Relaxed point defects in PbSnTe2 (P4/mmm)

Each is one defect in a periodic cell, named by the atoms that it adds and removes. Nearby atoms may have rearranged, and its site needn't be the most stable one. Unless it was free, the lattice is the bulk crystal's, which may come from another functional.

One interstitial H atom (HPb2Sn2Te4, net moment 0.2 μB), relaxed in r2SCAN+rVV10 with the lattice free:
9
Lattice="4.5623 -4.5133 -0.0354 4.5602 0.0471 6.3714 -18.486 -0.3343 -12.5642" pbc="T T T"
Sn -11.614 -2.775 -9.63
Te -14.017 -0.341 -9.393
Pb -9.316 -4.747 -6.263
Te -7.027 -2.461 -6.204
H -5.95 -1.296 -2.901
Pb 0.013 -4.512 0.054
Te 2.215 -2.267 0.09
Sn 2.39 -2.196 3.09
Te 4.632 -4.332 3.244

One interstitial H atom (HPb12Sn12Te24, charge +1), loosely relaxed in r2SCAN+rVV10:
49
Lattice="-4.5366 -9.0731 -6.4141 4.5366 -9.0731 6.4141 -9.0731 4.5366 6.4141" pbc="T T T"
Sn -2.263 -11.497 -3.184
Te -4.532 -8.981 -3.21
Sn -6.829 -6.969 -3.214
Sn -2.273 -7.029 -2.844
Pb -0.048 -13.664 -0.034
Te -2.276 -11.289 -0.01
Pb -4.55 -9.144 0.015
Te -11.349 -6.777 -0.005
Te -6.807 -6.764 -0.026
Pb -9.061 -4.608 -0.002
Pb -4.548 -4.585 -0.012
Te -2.253 -2.233 -0.028
Te -2.279 -6.769 0.089
H -11.312 -2.172 1.489
Sn -6.82 -11.551 2.935
Sn -2.276 -2.449 3.11
Te -4.548 -13.532 3.19
Te 0.01 -13.546 3.186
Sn -2.274 -11.51 3.222
Te -9.069 -8.983 3.185
Te -4.537 -8.984 3.209
Te -0.01 -8.995 3.217
Sn -6.803 -6.977 3.195
Te 0 -4.455 3.203
Te -9.091 -4.438 3.217
Te -4.53 -4.439 3.172
Sn -6.806 -2.421 3.214
Te -9.097 0.055 3.211
Te -4.55 0.083 3.204
Sn -2.28 -6.98 3.322
Te -6.788 -11.266 6.095
Te -2.29 -2.263 6.345
Te -2.274 -11.321 6.401
Pb 0.009 -9.156 6.426
Pb -4.471 -9.097 6.415
Te -6.823 -6.802 6.384
Te 2.257 -6.8 6.387
Te -2.252 -6.747 6.413
Pb -9.032 -4.607 6.435
Pb -4.572 -4.641 6.377
Pb 0.057 -4.606 6.414
Te -6.799 -2.233 6.398
Pb -9.031 -0.059 6.424
Pb -4.532 -0.053 6.402
Pb -9.057 4.48 6.387
Sn -6.811 -6.987 9.571
Te -4.533 -4.455 9.575
Sn -6.806 -2.438 9.609
Sn -2.284 -6.985 9.675

One interstitial H atom (HPb12Sn12Te24, charge -1), loosely relaxed in r2SCAN+rVV10:
49
Lattice="-4.5366 -9.0731 -6.4141 4.5366 -9.0731 6.4141 -9.0731 4.5366 6.4141" pbc="T T T"
Sn -6.719 -6.743 -3.216
Te -4.482 -8.667 -3.063
Te -2.546 -2.322 -0.162
Te -11.192 -6.751 -0.075
Te -2.238 -15.861 0.021
Te -6.76 -11.297 0.009
Te -2.403 -11.346 -0.03
Pb -0.055 -9.135 -0.018
Te -6.963 -6.828 0.013
Pb -4.618 -4.656 -0.007
Pb -9.016 -4.435 -0.04
Pb -4.468 -8.97 0.057
Te -2.244 -6.706 0.06
Pb 0.038 -0.217 0.09
H -0.108 -2.108 1.684
Sn -1.63 -2.215 2.792
Sn -6.724 -11.324 3.082
Sn -2.202 -11.347 3.148
Sn -11.256 -6.814 3.08
Te -0.137 -13.559 3.195
Te -4.618 -13.48 3.209
Te -9.217 -9.032 3.198
Te -0.106 -9.039 3.198
Sn -2.219 -6.865 3.205
Sn -6.728 -6.748 3.18
Te -9.22 -4.55 3.194
Te -4.653 -4.513 3.212
Sn -6.641 -2.278 3.167
Sn -11.187 -2.21 3.188
Te -4.625 -0.016 3.197
Te -4.707 -9.066 3.26
Te -0.107 -4.773 3.288
Te -9.084 0.171 3.253
Te -2.271 -11.261 6.42
Pb -4.596 -9.152 6.437
Pb -9.035 -9.028 6.398
Pb 0.029 -8.999 6.387
Te -2.408 -6.821 6.429
Te -6.823 -6.73 6.398
Pb -0.007 -4.653 6.433
Pb -4.467 -4.461 6.422
Te -6.945 -2.273 6.411
Pb -4.514 -0.16 6.385
Te -6.945 -11.365 6.464
Pb -8.991 0.127 6.456
Sn -6.694 -6.781 9.544
Sn -2.116 -6.87 9.57
Sn -6.687 -2.3 9.617
Te -4.635 -4.547 9.673

One interstitial Zn atom (Pb12Sn12Te24Zn), relaxed in r2SCAN+rVV10:
49
Lattice="-4.5366 -9.0731 -6.4141 4.5366 -9.0731 6.4141 -9.0731 4.5366 6.4141" pbc="T T T"
Te -4.954 -9.108 -3.19
Sn -6.877 -6.791 -3.171
Sn -2.286 -11.605 -3.066
Sn -2.283 -6.588 -3.14
Te -2.243 -11.275 -0.081
Pb -4.613 -9.118 -0.056
Te -2.3 -6.89 -0.11
Pb -0.009 -18.123 -0.003
Pb -4.519 -13.59 0
Pb -0.032 -13.632 0.008
Pb -9.022 -9.032 -0.009
Te -6.789 -6.737 -0.019
Pb -0.042 -4.569 -0.034
Pb -9.093 -4.541 -0.013
Pb -4.512 -4.516 0.01
Te -2.232 -2.242 -0.04
Zn -11.324 -4.599 2.112
Te -4.677 -13.595 3.199
Te 0.097 -13.599 3.194
Sn -6.83 -11.414 3.23
Sn 2.201 -11.322 3.245
Te -9.172 -9.087 3.196
Te -4.368 -9.079 3.166
Te 0.001 -9.149 3.192
Sn -2.337 -6.846 3.237
Te -4.562 -4.666 3.201
Te -8.623 -4.474 3.231
Te 0.027 -4.448 3.168
Te -9.084 -0.129 3.152
Te -4.474 0.108 3.189
Sn -2.231 -11.25 3.288
Sn -6.728 -6.802 3.264
Sn -2.311 -2.327 3.252
Sn -6.757 -2.174 3.272
Te -6.772 -11.195 6.264
Te -2.219 -6.748 6.317
Te -6.855 2.132 6.255
Te -2.275 -11.376 6.363
Pb 0.002 -9.071 6.406
Pb -4.526 -9.041 6.367
Te -6.836 -6.863 6.414
Te 2.248 -6.825 6.378
Pb -4.6 -4.581 6.42
Pb -9.008 -4.491 6.383
Te -2.33 -2.358 6.359
Te -6.749 -2.207 6.41
Sn -2.213 -6.792 9.649
Te -4.511 -4.469 9.618
Sn -6.761 -2.285 9.649

One interstitial Zn atom (Pb12Sn12Te24Zn, charge +1, atomic moments summing to 0.5 μB), relaxed in r2SCAN+rVV10:
49
Lattice="-4.5366 -9.0731 -6.4141 4.5366 -9.0731 6.4141 -9.0731 4.5366 6.4141" pbc="T T T"
Te -4.751 -9.123 -3.259
Sn -6.841 -6.828 -3.243
Sn -2.311 -11.671 -2.995
Sn -2.222 -6.481 -2.981
Pb -0.04 -9.107 -0.058
Pb -8.811 -4.466 -0.121
Te -2.239 -15.808 -0.035
Te -2.281 -11.426 0.03
Te -6.782 -11.306 -0.015
Pb -4.459 -9.055 -0.039
Te -6.811 -6.896 -0.03
Te -2.198 -6.76 0.039
Te -11.281 -6.679 0.033
Pb -4.612 -4.598 -0.002
Te -2.354 -2.349 -0.036
Zn -11.332 -4.542 2.019
Te -8.822 -4.508 3.141
Te -4.572 -13.622 3.151
Te 0.04 -13.611 3.193
Sn -6.839 -11.465 3.2
Sn 2.176 -11.315 3.153
Te -9.095 -9.121 3.191
Te -4.473 -9.11 3.189
Te 0.003 -9.099 3.166
Sn -6.765 -6.795 3.175
Te -4.57 -4.624 3.178
Te -0.018 -4.553 3.19
Sn -2.325 -2.287 3.164
Sn -6.795 -2.17 3.221
Te -9.053 -0.027 3.201
Te -4.491 0.045 3.188
Sn -2.204 -11.191 3.281
Sn -2.393 -6.854 3.303
Pb 4.289 -9.136 6.282
Te -6.837 -11.516 6.435
Te -2.168 -11.265 6.396
Pb -8.972 -9.067 6.42
Pb -4.624 -9.141 6.406
Pb 0.063 -8.963 6.405
Te -2.336 -6.867 6.426
Te -6.759 -6.792 6.39
Pb -0.109 -4.571 6.386
Pb -4.51 -4.468 6.363
Te -6.847 -2.298 6.396
Pb -4.592 -0.023 6.402
Pb -9.012 0.112 6.421
Te -4.535 -4.538 9.557
Sn -6.774 -2.225 9.584
Sn -2.195 -6.682 9.678

One interstitial Ag atom (AgPb12Sn12Te24, charge +1), relaxed in r2SCAN+rVV10:
49
Lattice="-4.5366 -9.0731 -6.4141 4.5366 -9.0731 6.4141 -9.0731 4.5366 6.4141" pbc="T T T"
Te -4.752 -9.132 -3.19
Sn -6.844 -6.855 -3.234
Sn -2.336 -11.666 -3.009
Sn -2.198 -6.478 -2.989
Te -11.3 -6.745 -0.052
Pb -8.861 -4.494 -0.083
Te -2.248 -15.804 -0.04
Te -2.264 -11.403 0.012
Te -6.794 -11.31 -0.037
Pb -4.491 -9.092 -0.012
Pb -0.029 -9.093 -0.015
Te -6.799 -6.877 -0.041
Te -2.229 -6.757 0.024
Pb -4.601 -4.584 0.002
Te -2.333 -2.333 -0.041
Ag -11.337 -4.526 1.931
Te -4.539 -13.592 3.169
Te 0.022 -13.573 3.189
Sn -6.85 -11.467 3.187
Sn 2.194 -11.348 3.168
Te -9.076 -9.111 3.188
Te -4.499 -9.084 3.201
Te 0.003 -9.069 3.189
Sn -6.78 -6.804 3.177
Te -4.571 -4.607 3.179
Te -0.018 -4.569 3.201
Te -8.83 -4.482 3.219
Sn -2.322 -2.306 3.182
Sn -6.785 -2.224 3.23
Te -9.042 0.037 3.201
Te -4.496 0.064 3.184
Sn -2.233 -11.229 3.281
Sn -2.372 -6.873 3.293
Te -6.809 -11.413 6.335
Pb 4.338 -9.133 6.315
Te -2.193 -11.268 6.389
Pb -8.991 -9.084 6.411
Pb -4.594 -9.115 6.401
Pb 0.051 -8.996 6.412
Te -6.778 -6.781 6.379
Te -2.306 -6.837 6.408
Pb -0.077 -4.565 6.42
Pb -4.527 -4.507 6.375
Te -6.826 -2.278 6.389
Pb -4.567 -0.024 6.406
Pb -9.036 0.065 6.424
Sn -2.198 -6.719 9.65
Te -4.53 -4.532 9.562
Sn -6.787 -2.264 9.6

One interstitial Ag atom (AgPb12Sn12Te24, charge -1), relaxed in r2SCAN+rVV10:
49
Lattice="-4.5366 -9.0731 -6.4141 4.5366 -9.0731 6.4141 -9.0731 4.5366 6.4141" pbc="T T T"
Te -4.911 -9.127 -3.179
Sn -6.857 -6.78 -3.222
Sn -2.302 -11.578 -3.07
Sn -2.247 -6.614 -3.094
Pb -8.969 -4.538 -0.051
Pb -0.036 -13.651 0.004
Pb -4.514 -13.562 0.018
Te -2.219 -11.255 -0.004
Pb -4.629 -9.156 -0.032
Pb -9 -9.021 -0.002
Te -2.319 -6.914 -0.017
Te -6.75 -6.757 -0.001
Pb -0.069 -4.577 -0.013
Pb -4.488 -4.525 0.029
Te -6.779 -2.282 -0.017
Te -2.268 -2.242 -0.017
Ag -11.328 -4.581 1.867
Te -4.652 -13.609 3.194
Te 0.08 -13.571 3.211
Sn -6.828 -11.401 3.213
Sn 2.215 -11.355 3.179
Sn -2.237 -11.274 3.224
Te -9.162 -9.104 3.208
Te -4.401 -9.052 3.193
Te -0.036 -9.109 3.198
Sn -6.758 -6.834 3.199
Sn -2.311 -6.838 3.222
Te -4.62 -4.653 3.205
Te -8.685 -4.453 3.227
Te 0.016 -4.501 3.196
Sn -2.324 -2.34 3.21
Sn -6.752 -2.184 3.207
Te -9.087 -0.054 3.176
Te -4.447 0.116 3.204
Te -6.759 -11.228 6.335
Te -6.853 2.139 6.331
Pb -0.015 -9.053 6.421
Pb 4.441 -9.06 6.375
Pb -4.489 -9.044 6.387
Te -6.84 -6.886 6.416
Te 2.227 -6.811 6.403
Te -2.226 -6.721 6.381
Pb -4.621 -4.582 6.407
Pb -8.973 -4.486 6.385
Te -2.345 -2.377 6.386
Te -6.747 -2.175 6.424
Sn -2.238 -6.814 9.618
Te -4.485 -4.489 9.604
Sn -6.766 -2.269 9.589

One interstitial Ag atom (AgPb12Sn12Te24, atomic moments summing to 0.5 μB), relaxed in r2SCAN+rVV10:
49
Lattice="-4.5366 -9.0731 -6.4141 4.5366 -9.0731 6.4141 -9.0731 4.5366 6.4141" pbc="T T T"
Te -4.822 -9.116 -3.197
Sn -6.847 -6.827 -3.219
Sn -2.313 -11.648 -3.029
Sn -2.225 -6.524 -3.024
Pb -8.887 -4.529 -0.08
Te -2.285 -15.832 -0.026
Te -2.238 -11.357 0.011
Pb -4.527 -9.128 -0.036
Pb -9.072 -9.047 -0.012
Te -6.771 -6.841 -0.019
Te -2.266 -6.817 0.02
Pb -4.567 -4.548 0
Te -2.301 -2.3 -0.028
Ag -11.329 -4.56 1.928
Te -4.599 -13.607 3.178
Te 0.045 -13.582 3.195
Sn -6.834 -11.447 3.202
Sn 2.2 -11.35 3.18
Te -9.11 -9.113 3.198
Te -4.457 -9.084 3.198
Te -0.025 -9.085 3.185
Sn -6.756 -6.801 3.198
Te -4.594 -4.615 3.187
Te -8.757 -4.48 3.207
Te -0.011 -4.547 3.197
Sn -2.309 -2.301 3.199
Sn -6.773 -2.206 3.227
Te -9.074 -0.002 3.197
Te -4.47 0.073 3.191
Sn -2.221 -11.233 3.264
Sn -2.341 -6.855 3.262
Pb 4.364 -9.086 6.327
Te -6.79 -11.369 6.352
Te -2.223 -11.299 6.393
Pb -9.03 -9.11 6.409
Pb -4.565 -9.081 6.396
Pb 0.031 -9.03 6.404
Te -6.808 -6.825 6.397
Te -2.277 -6.801 6.4
Pb -9.053 -4.519 6.373
Pb -4.559 -4.544 6.378
Pb -0.051 -4.516 6.409
Te -2.305 -2.281 6.386
Te -6.791 -2.239 6.407
Pb -9.064 0.021 6.413
Te -6.802 2.27 6.359
Sn -2.222 -6.749 9.633
Te -4.521 -4.523 9.577
Sn -6.775 -2.242 9.601

One interstitial Cu atom (CuPb12Sn12Te24, charge -1), loosely relaxed in r2SCAN+rVV10:
49
Lattice="-4.5366 -9.0731 -6.4141 4.5366 -9.0731 6.4141 -9.0731 4.5366 6.4141" pbc="T T T"
Te -4.869 -9.102 -3.186
Sn -6.891 -6.84 -3.224
Sn -2.29 -11.449 -3.145
Pb -0.024 -18.11 -0.012
Pb -0.056 -13.657 0.008
Pb -4.495 -13.563 0.006
Te -2.22 -11.239 -0.002
Pb -4.615 -9.138 -0.01
Pb -9.009 -9.02 0.013
Te -2.296 -6.904 -0.016
Te -6.754 -6.731 0.018
Pb -9.037 -4.555 -0.046
Pb -0.063 -4.565 -0.011
Pb -4.464 -4.519 0.011
Te -6.798 -2.301 -0.012
Te -2.246 -2.209 0.006
Cu -11.315 -4.616 1.834
Te -4.661 -13.589 3.2
Te 0.083 -13.583 3.212
Sn -6.849 -11.425 3.193
Sn 2.215 -11.426 3.181
Sn -2.21 -11.304 3.187
Te -9.185 -9.057 3.225
Te -0.034 -9.108 3.208
Te -4.386 -9.019 3.204
Sn -2.281 -6.872 3.165
Sn -6.722 -6.817 3.201
Te -4.597 -4.612 3.221
Te -8.751 -4.46 3.22
Te 0.034 -4.428 3.2
Sn -11.333 -2.272 3.198
Sn -6.772 -2.256 3.192
Sn -2.284 -2.315 3.192
Te -9.103 -0.074 3.186
Te -4.489 0.106 3.219
Te -6.756 -11.229 6.389
Pb -0.035 -9.081 6.407
Pb -4.492 -9.048 6.4
Te -6.847 -6.888 6.431
Te 2.215 -6.834 6.419
Te -2.233 -6.706 6.411
Pb -4.615 -4.577 6.408
Pb -8.981 -4.5 6.401
Te -2.34 -2.355 6.413
Te -6.764 -2.164 6.439
Te -6.855 2.182 6.392
Sn -2.254 -6.828 9.577
Te -4.498 -4.456 9.62
Sn -6.753 -2.254 9.583

One interstitial N atom (NPb12Sn12Te24, charge -3), relaxed in r2SCAN+rVV10:
49
Lattice="-4.5366 -9.0731 -6.4141 4.5366 -9.0731 6.4141 -9.0731 4.5366 6.4141" pbc="T T T"
Sn -6.892 -6.653 -3.18
Te -4.952 -9.193 -3.043
Pb -0.139 -4.69 -0.051
Te -2.265 -15.885 0.033
Pb -4.421 -13.585 0.048
Pb -0.132 -13.564 -0.003
Te -2.241 -11.224 0.029
Pb -8.97 -9.042 0.014
Te -2.353 -6.921 -0.012
Te -6.816 -6.734 0.048
Pb -4.487 -4.504 0.008
Te -2.24 -2.261 0.022
Pb -4.679 -9.089 0.072
Te -6.808 -2.295 0.051
Pb -9.476 -4.554 0.25
Pb -13.243 -4.511 0.26
N -11.358 -4.553 1.651
Sn -11.436 -6.328 2.812
Sn -11.296 -2.796 2.845
Sn -2.237 -11.401 3.143
Sn -2.198 -6.766 3.106
Te -9.033 0.015 3.131
Te -4.517 -13.545 3.214
Te -0.004 -13.53 3.209
Sn -6.859 -11.263 3.151
Te -9.07 -9.105 3.202
Te -4.544 -9.088 3.198
Sn -6.743 -6.902 3.234
Te -4.598 -4.62 3.237
Te -0.065 -4.575 3.155
Sn -6.683 -2.194 3.24
Te -4.46 0.105 3.201
Sn 2.295 -11.361 3.252
Te 0.038 -9.035 3.252
Sn -2.332 -2.415 3.255
Te -8.674 -4.395 3.375
Te -6.746 -11.016 6.21
Te -6.898 1.961 6.163
Pb -0.02 -9.162 6.436
Pb -4.38 -9.01 6.365
Te -2.174 -6.72 6.354
Te -2.327 -2.365 6.408
Te -6.824 -6.855 6.459
Pb -4.59 -4.614 6.504
Pb -8.97 -4.496 6.507
Te -6.733 -2.212 6.473
Sn -2.342 -6.933 9.501
Te -4.534 -4.538 9.671
Sn -6.766 -2.275 9.667

One interstitial N atom (NPb12Sn12Te24, charge -1), loosely relaxed in r2SCAN+rVV10:
49
Lattice="-4.5366 -9.0731 -6.4141 4.5366 -9.0731 6.4141 -9.0731 4.5366 6.4141" pbc="T T T"
Pb -4.32 -9.082 -6.104
N -3.337 -9.164 -3.82
Sn -6.875 -6.547 -3.269
Te -5.234 -9.096 -2.962
Pb -4.476 -13.557 -0.055
Pb -9.05 -4.532 -0.073
Te -2.309 -15.826 0.031
Pb -0.03 -13.632 0.015
Te -2.279 -11.248 -0.044
Pb -9.026 -9.072 0.04
Te -2.344 -6.847 0.017
Pb -4.5 -4.564 0.034
Pb -0.027 -4.597 -0.012
Te -6.854 -6.776 0.056
Te -2.31 -2.277 0.071
Pb -4.588 -9.136 0.154
Sn -11.328 -6.499 3.032
Sn -2.235 -11.375 3.129
Sn -2.196 -6.821 3.148
Sn -11.392 -2.721 3.066
Te -4.615 -13.46 3.173
Te -0.065 -13.517 3.239
Sn -6.883 -11.318 3.194
Te -9.106 -9.081 3.235
Te -0.042 -9.007 3.214
Sn -6.825 -6.959 3.192
Te -8.949 -4.428 3.177
Te -0.068 -4.431 3.171
Sn -2.452 -2.566 3.179
Sn -6.721 -2.244 3.179
Te -4.568 0.032 3.222
Te -9.074 0.053 3.21
Te -4.574 -9.001 3.287
Te -4.739 -4.598 3.28
Te -6.817 2.233 6.317
Te -2.28 -11.31 6.415
Te -6.789 -11.244 6.422
Pb 0.047 -9.101 6.438
Pb -4.446 -9.033 6.449
Te -2.237 -6.737 6.403
Pb -9.02 -4.512 6.422
Te -6.874 -6.818 6.497
Pb -4.558 -4.621 6.534
Te -2.37 -2.309 6.46
Te -6.81 -2.225 6.458
Sn -6.727 -6.858 9.625
Sn -2.286 -6.934 9.554
Sn -6.77 -2.372 9.609
Te -4.593 -4.518 9.748

One interstitial N atom (NPb12Sn12Te24, charge +1), loosely relaxed in r2SCAN+rVV10:
49
Lattice="-4.5366 -9.0731 -6.4141 4.5366 -9.0731 6.4141 -9.0731 4.5366 6.4141" pbc="T T T"
Te -4.428 -8.454 -3.615
Sn -6.932 -6.711 -3.267
Sn -2.79 -11.299 -2.975
N -4.729 -10.176 -2.548
Pb -4.625 -9.29 -0.164
Te -2.378 -6.857 -0.166
Te -6.725 -6.694 -0.056
Pb -4.403 -4.46 -0.05
Pb -4.489 -13.662 0.04
Pb -0.039 -13.661 -0.044
Pb -9.032 -8.978 0.019
Pb -9.077 -4.611 0.029
Pb -0.039 -4.633 -0.04
Te -6.861 -2.267 0.02
Te -2.266 -11.311 0.077
Te -2.13 -2.117 0.415
Te -4.625 -9.028 3.143
Sn -6.688 -6.792 3.081
Te -4.64 -4.53 3.144
Te -4.621 -13.476 3.229
Te -0.013 -13.477 3.186
Te -9.141 -9.088 3.214
Te -0.088 -9.001 3.237
Te -0.069 -4.649 3.22
Te -9.036 -4.44 3.24
Sn -6.766 -2.382 3.184
Sn -10.963 -2.205 3.208
Te -4.428 0.067 3.245
Te -9.063 0.165 3.182
Sn -6.887 -11.293 3.25
Sn -2.167 -11.33 3.261
Sn -2.302 -6.92 3.283
Sn -2.009 -2.278 3.455
Te -6.772 -11.249 6.342
Pb -4.462 -9.058 6.328
Pb -4.57 -4.644 6.328
Pb 0.043 -9.139 6.433
Te -6.904 -6.806 6.378
Te -2.239 -6.783 6.386
Te 2.211 -6.801 6.376
Pb -9.033 -4.476 6.449
Te -6.771 -2.2 6.418
Te -6.889 2.245 6.439
Te -2.419 -2.333 6.538
Sn -6.83 -6.898 9.401
Te -4.53 -4.497 9.465
Sn -6.669 -2.256 9.571
Sn -2.101 -6.799 9.723
Pb -4.453 -4.558 12.567

One interstitial N atom (NPb12Sn12Te24, atomic moments summing to 0.7 μB), loosely relaxed in r2SCAN+rVV10:
49
Lattice="-4.5366 -9.0731 -6.4141 4.5366 -9.0731 6.4141 -9.0731 4.5366 6.4141" pbc="T T T"
Te -4.444 -8.409 -3.56
Sn -6.969 -6.712 -3.204
Sn -2.73 -11.317 -2.999
N -4.636 -10.215 -2.587
Pb -4.61 -9.283 -0.229
Te -2.326 -6.824 -0.1
Pb -4.456 -4.503 -0.052
Pb -4.513 -13.642 0.042
Pb -9.052 -9.013 0.022
Te -6.783 -6.743 -0.029
Pb -9.084 -4.593 0.024
Te -2.262 -11.326 0.08
Te -2.192 -2.176 0.07
Te -4.621 -9.031 3.113
Te -4.61 -13.468 3.227
Te -0.013 -13.5 3.188
Sn -6.882 -11.253 3.249
Te -9.143 -9.092 3.204
Te -0.063 -9.034 3.223
Sn -2.299 -6.904 3.241
Sn -6.691 -6.774 3.179
Te -0.07 -4.653 3.214
Te -9.061 -4.452 3.232
Te -4.603 -4.549 3.16
Sn -6.765 -2.377 3.209
Sn -10.974 -2.168 3.234
Te -4.491 0.07 3.227
Te -9.001 0.169 3.173
Sn -2.173 -11.35 3.269
Sn -1.979 -2.244 3.387
Pb -4.477 -9.055 6.311
Pb -4.588 -4.637 6.339
Te -6.769 -11.254 6.397
Te -2.312 -11.331 6.432
Pb -9.093 -9.115 6.376
Pb 0.019 -9.124 6.424
Te -6.874 -6.822 6.402
Te -2.255 -6.775 6.384
Te 2.216 -6.788 6.381
Pb -9.021 -4.523 6.448
Te -6.796 -2.229 6.411
Pb -9.087 -0.074 6.386
Te -6.869 2.288 6.444
Te -2.397 -2.316 6.475
Te -4.569 -4.515 9.482
Sn -6.781 -6.855 9.627
Sn -6.687 -2.27 9.605
Sn -2.131 -6.809 9.705
Pb -4.477 -4.521 12.583
